Relaxed structures from a DFT study of Co at the Σ13 (320)[001] symmetric tilt grain boundary in fcc Cu

They can include metastable forms and reference structures, such as a clean host or a free molecule. Learned potentials proposed many of the starting structures, and made any amorphous part.

A periodic cell (CoCu149, net moment 1.9 μB), relaxed in r2SCAN with the first 24 atoms held:
150
Lattice="5.3635 6.4461 0 -5.3635 6.4461 0 0 0 25.2424" pbc="T T T"
Cu -1.787 2.502 0
Cu 1.788 2.502 0
Cu -3.575 6.273 0
Cu 0 6.273 0
Cu 3.576 6.273 0
Cu 0 8.948 0
Cu -1.787 4.928 1.133
Cu 1.788 4.928 1.133
Cu 0 11.374 1.133
Cu 0 1.008 1.271
Cu -1.787 7.453 1.271
Cu 1.788 7.454 1.271
Cu 0 3.432 1.736
Cu -1.787 9.878 1.736
Cu 1.788 9.878 1.736
Cu 0 3.432 23.506
Cu -1.787 9.878 23.506
Cu 1.788 9.878 23.506
Cu 0 1.008 23.971
Cu -1.787 7.453 23.971
Cu 1.788 7.454 23.971
Cu -1.787 4.928 24.109
Cu 1.788 4.928 24.109
Cu 0 11.374 24.109
Cu -3.576 5.953 2.45
Cu 0 5.953 2.45
Cu 3.576 5.953 2.45
Cu -3.576 8.452 2.715
Cu 0 8.452 2.716
Cu 3.575 8.452 2.717
Cu -1.788 4.43 3.439
Cu 1.788 4.43 3.439
Cu 0.001 10.876 3.439
Cu 0.001 0.512 3.815
Cu -1.788 6.959 3.815
Cu 1.788 6.958 3.815
Cu 0 2.962 4.282
Cu -1.788 9.408 4.282
Cu 1.788 9.408 4.283
Cu -3.575 5.445 4.885
Cu 0 5.445 4.883
Cu 3.577 5.445 4.883
Cu -3.576 7.942 5.259
Cu 0 7.941 5.26
Cu 3.575 7.941 5.261
Cu -1.787 3.951 5.858
Cu 1.788 3.954 5.857
Cu 0 10.398 5.858
Cu -1.788 6.441 6.31
Cu 1.788 6.442 6.309
Cu 0.001 12.887 6.31
Cu 0.001 2.483 6.761
Cu -1.789 8.929 6.761
Cu 1.788 8.928 6.764
Cu -3.575 4.94 7.359
Cu -0.001 4.942 7.358
Cu 3.577 4.942 7.358
Cu -3.576 7.437 7.736
Cu -0.003 7.438 7.738
Cu 3.578 7.438 7.737
Cu -1.788 3.473 8.336
Cu 1.788 3.478 8.333
Cu 0.002 9.919 8.336
Cu -1.79 5.922 8.805
Cu 1.788 5.932 8.8
Cu 0.003 12.368 8.804
Cu 0.006 2.008 9.181
Cu 1.788 8.445 9.191
Cu -1.794 8.454 9.181
Cu -3.575 4.423 9.911
Cu 0.009 4.441 9.896
Cu 3.568 4.44 9.895
Cu -3.575 6.925 10.17
Cu -0.002 6.936 10.175
Cu 3.579 6.935 10.174
Cu -1.762 3.011 10.87
Cu 1.788 3.016 10.883
Cu -0.024 9.455 10.869
Cu 1.789 5.458 11.339
Cu -1.784 5.428 11.351
Cu -0.004 11.873 11.351
Cu 0.008 1.507 11.49
Cu -1.797 7.954 11.491
Co 1.79 8.028 11.539
Cu 0.005 3.933 12.618
Cu -3.575 6.601 12.623
Cu 0.001 6.617 12.622
Cu 3.576 6.619 12.623
Cu -1.792 10.379 12.618
Cu 1.787 10.376 12.617
Cu 0.003 1.504 13.757
Cu -1.789 7.949 13.757
Cu 1.787 7.925 13.799
Cu -1.788 5.422 13.892
Cu 1.788 5.415 13.885
Cu 0.001 11.869 13.893
Cu -1.789 2.995 14.35
Cu 1.789 2.997 14.359
Cu 0.002 9.442 14.351
Cu -3.575 6.92 15.074
Cu -0.01 6.917 15.081
Cu 3.586 6.918 15.08
Cu -3.575 4.42 15.339
Cu -0.002 4.42 15.336
Cu 3.577 4.421 15.336
Cu 0.003 1.998 16.064
Cu -1.79 8.445 16.064
Cu 1.788 8.445 16.084
Cu -1.791 5.914 16.441
Cu 1.788 5.918 16.434
Cu 0.005 12.36 16.441
Cu -1.785 3.466 16.905
Cu 1.788 3.47 16.906
Cu -0.002 9.912 16.906
Cu -3.575 7.43 17.509
Cu -0.003 7.431 17.512
Cu 3.579 7.431 17.511
Cu -3.576 4.932 17.883
Cu 0 4.936 17.881
Cu 3.575 4.936 17.881
Cu 0.002 2.478 18.483
Cu -1.789 8.925 18.483
Cu 1.788 8.924 18.491
Cu -1.789 6.436 18.935
Cu 1.788 6.437 18.933
Cu 0.001 12.882 18.935
Cu -1.786 3.948 19.384
Cu 1.788 3.95 19.384
Cu -0.002 10.395 19.384
Cu -3.575 7.938 19.985
Cu -0.001 7.938 19.985
Cu 3.578 7.938 19.985
Cu -3.576 5.441 20.359
Cu 0 5.442 20.358
Cu 3.576 5.442 20.358
Cu 0.001 2.96 20.961
Cu -1.788 9.406 20.961
Cu 1.788 9.406 20.963
Cu 0 0.51 21.428
Cu -1.788 6.956 21.428
Cu 1.788 6.956 21.427
Cu -1.787 4.428 21.803
Cu 1.788 4.429 21.803
Cu 0 10.874 21.803
Cu -3.575 8.451 22.528
Cu 0 8.451 22.527
Cu 3.576 8.451 22.527
Cu -3.576 5.952 22.792
Cu 0 5.953 22.792
Cu 3.576 5.953 22.792

A periodic cell (CoCu149, net moment 1.9 μB), relaxed in r2SCAN with the first 24 atoms held:
150
Lattice="5.3635 6.4461 0 -5.3635 6.4461 0 0 0 25.2424" pbc="T T T"
Cu -1.787 2.502 0
Cu 1.788 2.502 0
Cu -3.575 6.273 0
Cu 0 6.273 0
Cu 3.576 6.273 0
Cu 0 8.948 0
Cu -1.787 4.928 1.133
Cu 1.788 4.928 1.133
Cu 0 11.374 1.133
Cu 0 1.008 1.271
Cu -1.787 7.453 1.271
Cu 1.788 7.454 1.271
Cu 0 3.432 1.736
Cu -1.787 9.878 1.736
Cu 1.788 9.878 1.736
Cu 0 3.432 23.506
Cu -1.787 9.878 23.506
Cu 1.788 9.878 23.506
Cu 0 1.008 23.971
Cu -1.787 7.453 23.971
Cu 1.788 7.454 23.971
Cu -1.787 4.928 24.109
Cu 1.788 4.928 24.109
Cu 0 11.374 24.109
Cu -3.576 5.952 2.451
Cu 0 5.953 2.451
Cu 3.575 5.952 2.451
Cu -3.576 8.451 2.716
Cu 0 8.451 2.716
Cu 3.575 8.451 2.717
Cu -1.788 4.429 3.439
Cu 1.788 4.429 3.439
Cu 0 10.875 3.439
Cu 0 0.511 3.815
Cu -1.788 6.957 3.815
Cu 1.788 6.957 3.816
Cu 0 2.961 4.283
Cu -1.788 9.407 4.283
Cu 1.788 9.407 4.284
Cu -3.575 5.444 4.885
Cu 0.001 5.443 4.885
Cu 3.576 5.443 4.885
Cu -3.576 7.939 5.26
Cu 0 7.939 5.26
Cu 3.575 7.939 5.261
Cu -1.788 3.951 5.858
Cu 1.788 3.951 5.86
Cu 0 10.397 5.858
Cu -1.787 6.439 6.311
Cu 1.788 6.439 6.311
Cu -0.001 12.885 6.311
Cu 0 2.48 6.761
Cu -1.788 8.927 6.761
Cu 1.787 8.927 6.763
Cu -3.575 4.938 7.36
Cu 0.001 4.938 7.361
Cu 3.575 4.938 7.361
Cu -3.576 7.435 7.736
Cu 0 7.435 7.737
Cu 3.574 7.435 7.737
Cu -1.787 3.471 8.335
Cu 1.788 3.47 8.34
Cu 0 9.917 8.335
Cu -1.788 5.921 8.805
Cu 1.788 5.92 8.806
Cu 0 12.368 8.804
Cu 0 2.003 9.182
Cu -1.788 8.449 9.182
Cu 1.788 8.45 9.185
Cu -3.575 4.429 9.903
Cu 0 4.426 9.905
Cu 3.576 4.426 9.905
Cu -3.576 6.926 10.172
Cu 0 6.925 10.171
Cu 3.576 6.924 10.171
Cu -1.794 3.003 10.882
Cu 1.788 2.998 10.89
Cu 0.006 9.449 10.883
Cu 0 11.875 11.349
Cu -1.787 5.43 11.35
Cu 1.788 5.418 11.352
Cu -0.006 1.508 11.489
Cu 1.788 7.941 11.491
Cu -1.783 7.954 11.489
Cu -0.01 3.925 12.622
Cu -3.576 6.618 12.623
Cu 0.002 6.599 12.622
Cu 3.575 6.598 12.623
Cu -1.778 10.371 12.622
Co 1.788 10.402 12.62
Cu -0.005 1.507 13.757
Cu 1.789 7.938 13.756
Cu -1.781 7.953 13.757
Cu -1.788 5.429 13.895
Cu 1.788 5.416 13.893
Cu 0.001 11.875 13.895
Cu -1.794 3.002 14.36
Cu 1.789 2.996 14.354
Cu 0.008 9.448 14.36
Cu -3.575 6.925 15.073
Cu 0 6.923 15.075
Cu 3.577 6.923 15.075
Cu -3.576 4.428 15.341
Cu 0 4.424 15.338
Cu 3.577 4.424 15.338
Cu 0 2.002 16.063
Cu -1.787 8.448 16.063
Cu 1.788 8.448 16.061
Cu -1.787 5.92 16.44
Cu 1.788 5.919 16.438
Cu 0.001 12.366 16.44
Cu -1.787 3.47 16.909
Cu 1.788 3.469 16.904
Cu 0 9.916 16.909
Cu -3.575 7.434 17.508
Cu 0.001 7.434 17.508
Cu 3.575 7.434 17.508
Cu -3.576 4.937 17.883
Cu 0 4.937 17.882
Cu 3.575 4.937 17.882
Cu 0.001 2.479 18.483
Cu -1.787 8.926 18.483
Cu 1.788 8.926 18.481
Cu -1.787 6.438 18.933
Cu 1.788 6.438 18.932
Cu 0 12.884 18.933
Cu -1.788 3.95 19.385
Cu 1.788 3.95 19.383
Cu 0 10.397 19.385
Cu -3.575 7.939 19.984
Cu 0.001 7.939 19.984
Cu 3.576 7.939 19.983
Cu -3.576 5.444 20.358
Cu 0.001 5.443 20.358
Cu 3.575 5.443 20.358
Cu 0.001 2.961 20.96
Cu -1.788 9.407 20.96
Cu 1.789 9.407 20.959
Cu 0 0.511 21.427
Cu -1.787 6.957 21.428
Cu 1.788 6.957 21.427
Cu -1.787 4.429 21.803
Cu 1.788 4.429 21.803
Cu 0 10.875 21.803
Cu -3.575 8.451 22.527
Cu 0.001 8.452 22.527
Cu 3.576 8.451 22.526
Cu -3.576 5.953 22.792
Cu 0 5.953 22.791
Cu 3.576 5.953 22.791

A periodic cell (CoCu150, net moment 1.8 μB), relaxed in r2SCAN with the first 24 atoms held:
151
Lattice="5.3635 6.4461 0 -5.3635 6.4461 0 0 0 25.2424" pbc="T T T"
Cu -1.787 2.502 0
Cu 1.788 2.502 0
Cu -3.575 6.273 0
Cu 0 6.273 0
Cu 3.576 6.273 0
Cu 0 8.948 0
Cu -1.787 4.928 1.133
Cu 1.788 4.928 1.133
Cu 0 11.374 1.133
Cu 0 1.008 1.271
Cu -1.787 7.453 1.271
Cu 1.788 7.454 1.271
Cu 0 3.432 1.736
Cu -1.787 9.878 1.736
Cu 1.788 9.878 1.736
Cu 0 3.432 23.506
Cu -1.787 9.878 23.506
Cu 1.788 9.878 23.506
Cu 0 1.008 23.971
Cu -1.787 7.453 23.971
Cu 1.788 7.454 23.971
Cu -1.787 4.928 24.109
Cu 1.788 4.928 24.109
Cu 0 11.374 24.109
Cu -0.001 5.948 2.439
Cu 3.577 5.949 2.439
Cu -3.575 5.952 2.439
Cu -3.576 8.445 2.702
Cu 0.003 8.444 2.701
Cu 3.573 8.444 2.701
Cu -1.794 4.419 3.422
Cu 1.788 4.416 3.41
Cu 0.006 10.865 3.422
Cu -0.002 0.5 3.797
Cu -1.786 6.946 3.798
Cu 1.788 6.937 3.799
Cu -0.009 2.945 4.253
Cu -1.78 9.39 4.252
Cu 1.787 9.389 4.26
Cu -3.575 5.435 4.855
Cu -0.007 5.421 4.855
Cu 3.583 5.42 4.855
Cu -3.576 7.923 5.233
Cu 0.011 7.912 5.233
Cu 3.564 7.912 5.233
Cu -1.802 3.929 5.821
Cu 1.788 3.928 5.779
Cu 0.014 10.376 5.822
Cu -1.785 6.42 6.28
Cu 1.788 6.389 6.282
Cu -0.004 12.866 6.279
Cu -0.029 2.449 6.704
Cu -1.761 8.896 6.703
Cu 1.787 8.89 6.733
Cu -3.576 4.93 7.309
Cu -0.016 4.906 7.315
Cu 3.592 4.906 7.316
Cu -3.577 7.421 7.701
Cu 0.031 7.38 7.705
Cu 3.544 7.379 7.705
Cu 1.788 3.437 8.143
Cu -1.824 3.438 8.28
Cu 0.036 9.884 8.281
Cu 1.788 5.838 8.809
Cu -1.795 5.901 8.761
Cu 0.007 12.348 8.762
Cu -0.066 1.957 9.104
Cu -1.723 8.403 9.102
Cu 1.788 8.389 9.172
Cu -3.576 4.428 9.825
Cu -0.077 4.396 9.845
Cu 3.651 4.396 9.846
Cu -3.575 6.925 10.128
Cu -0.006 6.869 10.165
Cu 3.581 6.869 10.165
Co 1.788 2.976 10.431
Cu -1.87 2.97 10.831
Cu 0.082 9.417 10.831
Cu -1.855 5.441 11.315
Cu 0.067 11.887 11.315
Cu 1.786 5.276 11.363
Cu -0.015 1.553 11.458
Cu 1.787 7.835 11.49
Cu -1.774 8 11.457
Cu -0.293 3.963 12.607
Cu -0.028 6.545 12.622
Cu 3.603 6.544 12.622
Cu -3.575 6.647 12.617
Cu 1.788 10.349 12.621
Cu -1.497 10.41 12.608
Cu 1.786 2.773 12.66
Cu -0.017 1.538 13.791
Cu 1.788 7.816 13.759
Cu -1.77 7.986 13.79
Cu 1.788 5.25 13.881
Cu -1.852 5.429 13.921
Cu 0.065 11.876 13.921
Cu -1.869 2.962 14.405
Cu 0.082 9.408 14.405
Cu 1.789 2.932 14.885
Cu -3.575 6.902 15.106
Cu -0.007 6.861 15.08
Cu 3.583 6.861 15.08
Cu -3.575 4.419 15.413
Cu -0.073 4.389 15.389
Cu 3.649 4.389 15.389
Cu -0.062 1.952 16.144
Cu -1.724 8.398 16.144
Cu 1.788 8.386 16.071
Cu 1.788 5.837 16.433
Cu -1.794 5.895 16.478
Cu 0.007 12.342 16.478
Cu -1.822 3.435 16.959
Cu 0.035 9.882 16.959
Cu 1.788 3.448 17.127
Cu -3.575 7.418 17.539
Cu 0.029 7.38 17.536
Cu 3.548 7.38 17.536
Cu -3.576 4.927 17.931
Cu -0.021 4.907 17.927
Cu 3.597 4.907 17.927
Cu -0.028 2.45 18.542
Cu -1.759 8.896 18.541
Cu 1.788 8.888 18.509
Cu -1.786 6.421 18.962
Cu 1.788 6.388 18.956
Cu -0.002 12.867 18.962
Cu -1.804 3.93 19.42
Cu 0.016 10.375 19.421
Cu 1.788 3.931 19.474
Cu -3.575 7.924 20.01
Cu 0.012 7.911 20.01
Cu 3.565 7.912 20.01
Cu -3.576 5.436 20.386
Cu -0.008 5.423 20.387
Cu 3.583 5.423 20.387
Cu -0.009 2.945 20.992
Cu -1.778 9.391 20.992
Cu 1.788 9.389 20.982
Cu -0.001 0.501 21.444
Cu -1.787 6.947 21.444
Cu 1.788 6.937 21.443
Cu -1.795 4.42 21.82
Cu 1.788 4.417 21.835
Cu 0.007 10.866 21.82
Cu -3.575 8.445 22.542
Cu 0.003 8.444 22.542
Cu 3.573 8.444 22.541
Cu -0.002 5.949 22.803
Cu 3.577 5.949 22.803
Cu -3.576 5.952 22.804

A periodic cell (CoCu150, net moment 1.9 μB), relaxed in r2SCAN with the first 24 atoms held:
151
Lattice="5.3635 6.4461 0 -5.3635 6.4461 0 0 0 25.2424" pbc="T T T"
Cu -1.787 2.502 0
Cu 1.788 2.502 0
Cu -3.575 6.273 0
Cu 0 6.273 0
Cu 3.576 6.273 0
Cu 0 8.948 0
Cu -1.787 4.928 1.133
Cu 1.788 4.928 1.133
Cu 0 11.374 1.133
Cu 0 1.008 1.271
Cu -1.787 7.453 1.271
Cu 1.788 7.454 1.271
Cu 0 3.432 1.736
Cu -1.787 9.878 1.736
Cu 1.788 9.878 1.736
Cu 0 3.432 23.506
Cu -1.787 9.878 23.506
Cu 1.788 9.878 23.506
Cu 0 1.008 23.971
Cu -1.787 7.453 23.971
Cu 1.788 7.454 23.971
Cu -1.787 4.928 24.109
Cu 1.788 4.928 24.109
Cu 0 11.374 24.109
Cu -3.578 5.948 2.439
Cu 0.001 5.949 2.44
Cu 3.576 5.952 2.439
Cu -3.573 8.444 2.701
Cu -0.002 8.444 2.701
Cu 3.575 8.445 2.702
Cu -1.788 4.417 3.41
Cu 1.794 4.419 3.422
Cu -0.006 10.866 3.423
Cu 0.001 0.501 3.799
Cu -1.788 6.937 3.798
Cu 1.787 6.946 3.798
Cu 0.008 2.945 4.252
Cu -1.788 9.389 4.261
Cu 1.778 9.392 4.252
Cu -3.582 5.423 4.855
Cu 0.007 5.423 4.856
Cu 3.576 5.435 4.857
Cu -3.565 7.912 5.234
Cu -0.012 7.912 5.233
Cu 3.575 7.924 5.233
Cu -1.788 3.93 5.776
Cu 1.802 3.93 5.823
Cu -0.015 10.376 5.822
Cu -1.788 6.391 6.287
Cu 1.786 6.42 6.281
Cu 0.001 12.867 6.281
Cu 0.025 2.45 6.703
Cu -1.789 8.89 6.735
Cu 1.76 8.896 6.704
Cu -3.595 4.907 7.314
Cu 0.019 4.907 7.315
Cu 3.575 4.927 7.313
Cu -3.55 7.382 7.707
Cu -0.028 7.382 7.707
Cu 3.574 7.418 7.703
Cu -1.788 3.447 8.132
Cu 1.819 3.436 8.285
Cu -0.033 9.882 8.284
Cu -1.788 5.841 8.807
Cu 1.791 5.896 8.763
Cu -0.005 12.342 8.763
Cu 0.057 1.954 9.102
Cu 1.728 8.4 9.103
Cu -1.788 8.388 9.172
Cu -3.642 4.391 9.849
Cu 3.575 4.421 9.832
Cu 0.064 4.391 9.851
Cu 3.575 6.9 10.134
Cu -3.581 6.866 10.162
Cu 0.004 6.865 10.163
Cu -1.79 2.931 10.388
Cu 1.866 2.964 10.831
Cu -0.079 9.409 10.83
Cu 1.844 5.429 11.317
Cu -0.057 11.875 11.316
Cu -1.789 5.255 11.364
Cu 0.016 1.539 11.455
Cu -1.789 7.826 11.487
Cu 1.769 7.986 11.457
Cu -1.789 2.771 12.622
Cu 0.287 3.96 12.623
Cu -3.601 6.541 12.622
Cu 0.025 6.541 12.622
Co 3.575 6.639 12.623
Cu -1.787 10.354 12.622
Cu 1.498 10.405 12.621
Cu 0.018 1.54 13.788
Cu -1.788 7.826 13.757
Cu 1.77 7.985 13.79
Cu -1.788 5.256 13.88
Cu 1.844 5.429 13.928
Cu -0.057 11.875 13.928
Cu 1.867 2.963 14.414
Cu -0.078 9.409 14.413
Cu -1.787 2.932 14.856
Cu -3.58 6.865 15.081
Cu 0.005 6.865 15.082
Cu 3.576 6.9 15.11
Cu -3.641 4.39 15.393
Cu 0.066 4.391 15.394
Cu 3.576 4.421 15.412
Cu 0.059 1.954 16.142
Cu -1.787 8.387 16.072
Cu 1.73 8.4 16.142
Cu -1.788 5.84 16.436
Cu 1.792 5.896 16.481
Cu -0.003 12.342 16.481
Cu 1.821 3.435 16.959
Cu -0.032 9.881 16.959
Cu -1.787 3.447 17.112
Cu -3.549 7.381 17.536
Cu -0.026 7.381 17.537
Cu 3.576 7.417 17.542
Cu -3.595 4.906 17.928
Cu 0.019 4.907 17.928
Cu 3.575 4.926 17.93
Cu 0.027 2.45 18.54
Cu -1.787 8.89 18.509
Cu 1.762 8.896 18.541
Cu -1.788 6.39 18.956
Cu 1.786 6.42 18.962
Cu 0.002 12.866 18.962
Cu 1.802 3.929 19.421
Cu -0.015 10.376 19.421
Cu -1.787 3.93 19.467
Cu -3.564 7.912 20.01
Cu -0.011 7.912 20.01
Cu 3.576 7.924 20.011
Cu -3.582 5.423 20.387
Cu 0.007 5.423 20.387
Cu 3.575 5.435 20.386
Cu 0.01 2.945 20.991
Cu -1.788 9.389 20.982
Cu 1.779 9.392 20.991
Cu 0.002 0.5 21.444
Cu -1.788 6.937 21.444
Cu 1.787 6.947 21.444
Cu -1.788 4.418 21.833
Cu 1.794 4.42 21.82
Cu -0.007 10.866 21.82
Cu -3.573 8.444 22.542
Cu -0.002 8.444 22.541
Cu 3.576 8.445 22.541
Cu -3.577 5.949 22.803
Cu 0.002 5.948 22.802
Cu 3.575 5.953 22.803

A periodic cell (Cu150), relaxed in r2SCAN with the first 24 atoms held:
150
Lattice="5.3635 6.4461 0 -5.3635 6.4461 0 0 0 25.2424" pbc="T T T"
Cu -1.787 2.502 0
Cu 1.788 2.502 0
Cu -3.575 6.273 0
Cu 0 6.273 0
Cu 3.576 6.273 0
Cu 0 8.948 0
Cu -1.787 4.928 1.133
Cu 1.788 4.928 1.133
Cu 0 11.374 1.133
Cu 0 1.008 1.271
Cu -1.787 7.453 1.271
Cu 1.788 7.454 1.271
Cu 0 3.432 1.736
Cu -1.787 9.878 1.736
Cu 1.788 9.878 1.736
Cu 0 3.432 23.506
Cu -1.787 9.878 23.506
Cu 1.788 9.878 23.506
Cu 0 1.008 23.971
Cu -1.787 7.453 23.971
Cu 1.788 7.454 23.971
Cu -1.787 4.928 24.109
Cu 1.788 4.928 24.109
Cu 0 11.374 24.109
Cu -3.577 5.948 2.443
Cu 0.001 5.949 2.443
Cu 3.576 5.952 2.441
Cu -3.573 8.444 2.705
Cu -0.003 8.443 2.706
Cu 3.575 8.445 2.706
Cu -1.788 4.418 3.413
Cu 1.793 4.42 3.425
Cu -0.006 10.866 3.426
Cu 0.002 0.5 3.804
Cu -1.788 6.938 3.807
Cu 1.786 6.946 3.803
Cu 0.007 2.945 4.257
Cu -1.788 9.389 4.267
Cu 1.779 9.392 4.257
Cu -3.582 5.425 4.864
Cu 0.008 5.424 4.865
Cu 3.576 5.435 4.86
Cu -3.567 7.912 5.243
Cu -0.01 7.912 5.242
Cu 3.575 7.924 5.241
Cu -1.788 3.934 5.783
Cu 1.801 3.93 5.829
Cu -0.014 10.376 5.828
Cu -1.788 6.391 6.303
Cu 1.788 6.421 6.293
Cu -0.002 12.867 6.293
Cu 0.023 2.453 6.712
Cu -1.789 8.888 6.742
Cu 1.762 8.899 6.712
Cu -3.601 4.912 7.332
Cu 0.024 4.911 7.333
Cu 3.575 4.925 7.315
Cu -3.556 7.383 7.722
Cu -0.022 7.383 7.722
Cu 3.574 7.424 7.718
Cu -1.789 3.456 8.139
Cu 1.82 3.435 8.292
Cu -0.034 9.881 8.291
Cu -1.789 5.845 8.831
Cu 1.808 5.9 8.785
Cu -0.022 12.347 8.785
Cu 0.052 1.964 9.117
Cu 1.733 8.409 9.118
Cu -1.789 8.384 9.182
Cu 3.575 4.417 9.837
Cu -3.661 4.403 9.871
Cu 0.082 4.402 9.872
Cu -3.604 6.868 10.177
Cu 0.026 6.867 10.178
Cu 3.574 6.912 10.174
Cu -1.79 2.947 10.394
Cu 1.869 2.961 10.849
Cu -0.082 9.408 10.848
Cu -1.789 5.26 11.369
Cu 1.914 5.446 11.359
Cu -0.129 11.893 11.36
Cu -0.009 1.535 11.469
Cu -1.789 7.799 11.488
Cu 1.794 7.982 11.47
Cu -1.789 2.783 12.622
Cu 0.305 3.967 12.624
Cu -3.627 6.531 12.622
Cu 0.051 6.531 12.623
Cu -1.787 10.278 12.622
Cu 1.48 10.411 12.621
Cu -0.007 1.538 13.776
Cu -1.788 7.799 13.757
Cu 1.795 7.982 13.777
Cu -1.789 5.261 13.875
Cu 1.917 5.448 13.884
Cu -0.127 11.893 13.885
Cu 1.871 2.962 14.395
Cu -0.081 9.408 14.395
Cu -1.786 2.949 14.851
Cu -3.602 6.868 15.067
Cu 0.028 6.868 15.067
Cu 3.577 6.913 15.071
Cu -3.66 4.403 15.371
Cu 0.085 4.403 15.371
Cu 3.576 4.418 15.406
Cu 0.054 1.964 16.127
Cu -1.787 8.384 16.062
Cu 1.735 8.41 16.127
Cu -1.788 5.845 16.413
Cu 1.81 5.901 16.459
Cu -0.02 12.347 16.46
Cu 1.822 3.435 16.952
Cu -0.034 9.881 16.952
Cu -1.788 3.457 17.106
Cu -3.555 7.384 17.522
Cu -0.021 7.383 17.522
Cu 3.576 7.425 17.527
Cu -3.6 4.912 17.911
Cu 0.024 4.912 17.91
Cu 3.576 4.925 17.928
Cu 0.025 2.452 18.532
Cu -1.787 8.888 18.502
Cu 1.764 8.899 18.532
Cu -1.788 6.391 18.941
Cu 1.789 6.422 18.95
Cu -0.001 12.867 18.951
Cu 1.802 3.93 19.415
Cu -0.014 10.376 19.415
Cu -1.788 3.934 19.461
Cu -3.566 7.912 20.001
Cu -0.009 7.912 20.001
Cu 3.576 7.924 20.003
Cu -3.583 5.424 20.378
Cu 0.008 5.424 20.377
Cu 3.575 5.435 20.383
Cu 0.008 2.946 20.986
Cu -1.787 9.389 20.977
Cu 1.78 9.392 20.986
Cu 0.002 0.5 21.439
Cu -1.788 6.938 21.436
Cu 1.787 6.946 21.439
Cu -1.788 4.419 21.829
Cu 1.793 4.42 21.817
Cu -0.006 10.867 21.817
Cu -3.573 8.444 22.538
Cu -0.002 8.444 22.537
Cu 3.576 8.445 22.537
Cu -3.576 5.949 22.8
Cu 0.001 5.948 22.799
Cu 3.576 5.953 22.802

A periodic cell (CoCu150, net moment 1.9 μB), relaxed in r2SCAN with the first 24 atoms held:
151
Lattice="5.3635 6.4461 0 -5.3635 6.4461 0 0 0 25.2424" pbc="T T T"
Cu -1.787 2.502 0
Cu 1.788 2.502 0
Cu -3.575 6.273 0
Cu 0 6.273 0
Cu 3.576 6.273 0
Cu 0 8.948 0
Cu -1.787 4.928 1.133
Cu 1.788 4.928 1.133
Cu 0 11.374 1.133
Cu 0 1.008 1.271
Cu -1.787 7.453 1.271
Cu 1.788 7.454 1.271
Cu 0 3.432 1.736
Cu -1.787 9.878 1.736
Cu 1.788 9.878 1.736
Cu 0 3.432 23.506
Cu -1.787 9.878 23.506
Cu 1.788 9.878 23.506
Cu 0 1.008 23.971
Cu -1.787 7.453 23.971
Cu 1.788 7.454 23.971
Cu -1.787 4.928 24.109
Cu 1.788 4.928 24.109
Cu 0 11.374 24.109
Cu -0.002 5.946 2.44
Cu 3.577 5.946 2.44
Cu -3.575 5.951 2.439
Cu -3.576 8.443 2.703
Cu 0.003 8.441 2.7
Cu 3.572 8.441 2.701
Cu -1.796 4.416 3.422
Cu 1.788 4.413 3.406
Cu 0.007 10.863 3.422
Cu -0.001 0.496 3.799
Cu -1.787 6.942 3.799
Cu 1.787 6.932 3.799
Cu -0.011 2.94 4.251
Cu -1.777 9.386 4.25
Cu 1.787 9.384 4.26
Cu -3.575 5.431 4.858
Cu -0.008 5.416 4.856
Cu 3.585 5.416 4.856
Cu -3.576 7.918 5.235
Cu 0.012 7.904 5.234
Cu 3.562 7.904 5.233
Cu -1.805 3.922 5.822
Cu 1.788 3.924 5.764
Cu 0.016 10.369 5.823
Cu -1.786 6.413 6.284
Cu 1.788 6.377 6.289
Cu -0.003 12.859 6.283
Cu -0.032 2.44 6.7
Cu -1.758 8.887 6.7
Cu 1.787 8.879 6.735
Cu -3.576 4.919 7.312
Cu -0.023 4.896 7.318
Cu 3.598 4.896 7.318
Cu -3.578 7.408 7.709
Cu 0.031 7.367 7.708
Cu 3.542 7.367 7.708
Cu 1.787 3.438 8.103
Cu -1.825 3.423 8.285
Cu 0.036 9.869 8.286
Cu 1.787 5.82 8.818
Cu -1.794 5.881 8.769
Cu 0.005 12.326 8.769
Cu -0.072 1.936 9.095
Cu -1.72 8.384 9.094
Cu 1.788 8.373 9.176
Cu -3.576 4.405 9.83
Cu -0.078 4.372 9.866
Cu -1.712 10.817 9.868
Cu -3.576 6.885 10.141
Cu -0.01 6.848 10.166
Cu 3.584 6.847 10.166
Cu 1.785 2.901 10.331
Cu -1.88 2.953 10.85
Cu 0.092 9.399 10.851
Cu -1.862 5.427 11.329
Cu 0.073 11.873 11.329
Cu 1.786 5.21 11.381
Cu -0.017 1.546 11.454
Cu 1.787 7.785 11.482
Cu -1.772 7.992 11.453
Co 1.788 2.828 12.567
Cu -0.029 6.533 12.625
Cu 3.605 6.534 12.625
Cu -3.575 6.669 12.629
Cu 1.788 10.349 12.638
Cu -0.318 3.961 12.656
Cu -1.471 10.409 12.66
Cu -0.023 1.55 13.783
Cu 1.788 7.842 13.752
Cu -1.763 7.996 13.781
Cu 1.788 5.287 13.893
Cu -1.864 5.444 13.936
Cu 0.077 11.891 13.936
Cu -1.87 2.97 14.427
Cu 0.084 9.417 14.428
Cu 1.79 2.952 14.825
Cu -3.574 6.925 15.111
Cu -0.004 6.875 15.082
Cu 3.581 6.875 15.083
Cu -3.575 4.432 15.425
Cu -0.067 4.403 15.391
Cu 3.644 4.404 15.392
Cu -0.053 1.967 16.136
Cu -1.732 8.413 16.135
Cu 1.789 8.396 16.073
Cu 1.788 5.852 16.443
Cu -1.793 5.907 16.482
Cu 0.007 12.354 16.482
Cu -1.818 3.445 16.963
Cu 0.031 9.891 16.964
Cu 1.789 3.454 17.097
Cu -3.575 7.426 17.542
Cu 0.024 7.392 17.535
Cu 3.553 7.392 17.536
Cu -3.575 4.935 17.936
Cu -0.018 4.914 17.927
Cu 3.594 4.914 17.927
Cu -0.023 2.457 18.537
Cu -1.763 8.903 18.537
Cu 1.789 8.897 18.51
Cu -1.785 6.427 18.964
Cu 1.788 6.399 18.956
Cu -0.002 12.873 18.964
Cu -1.8 3.935 19.422
Cu 0.013 10.381 19.422
Cu 1.788 3.935 19.462
Cu -3.575 7.928 20.012
Cu 0.011 7.918 20.009
Cu 3.566 7.918 20.009
Cu -3.576 5.439 20.388
Cu -0.005 5.428 20.387
Cu 3.581 5.428 20.386
Cu -0.007 2.949 20.99
Cu -1.779 9.395 20.99
Cu 1.788 9.393 20.983
Cu -0.002 0.504 21.445
Cu -1.786 6.95 21.445
Cu 1.788 6.942 21.444
Cu -1.793 4.423 21.819
Cu 1.788 4.42 21.831
Cu 0.005 10.868 21.82
Cu -3.575 8.447 22.541
Cu 0.002 8.446 22.542
Cu 3.574 8.446 22.541
Cu 0 5.95 22.803
Cu 3.576 5.95 22.802
Cu -3.576 5.954 22.804
